Relaxed surfaces of Bi2GeS4 (R-3m)

Miller indices refer to the conventional cell with roughly a = 4.0 Å, c = 39.1 Å. A slab's termination, or an adsorbate's site, needn't be the most stable one. Unless it was free, the lattice is the bulk crystal's, which may come from another functional.

A (0001) slab (4 Bi, 2 Ge and 8 S atoms), relaxed in r2SCAN+rVV10 with the first 8 atoms held:
14
Lattice="3.9594 0 0 -1.9797 3.429 0 0 0 36.6952" pbc="T T F"
Ge 0 0 12.09
S 0 2.286 13.582
Bi 1.98 1.143 15.488
S 0 0 16.95
S 0 2.286 19.746
Bi 1.98 1.143 21.207
S 0 0 23.113
Ge 0 2.286 24.605
S 0 0 7.234
Bi 0 2.286 8.689
S 1.98 1.143 10.601
S 1.98 1.143 26.094
Bi 0 0 28.006
S 0 2.286 29.461
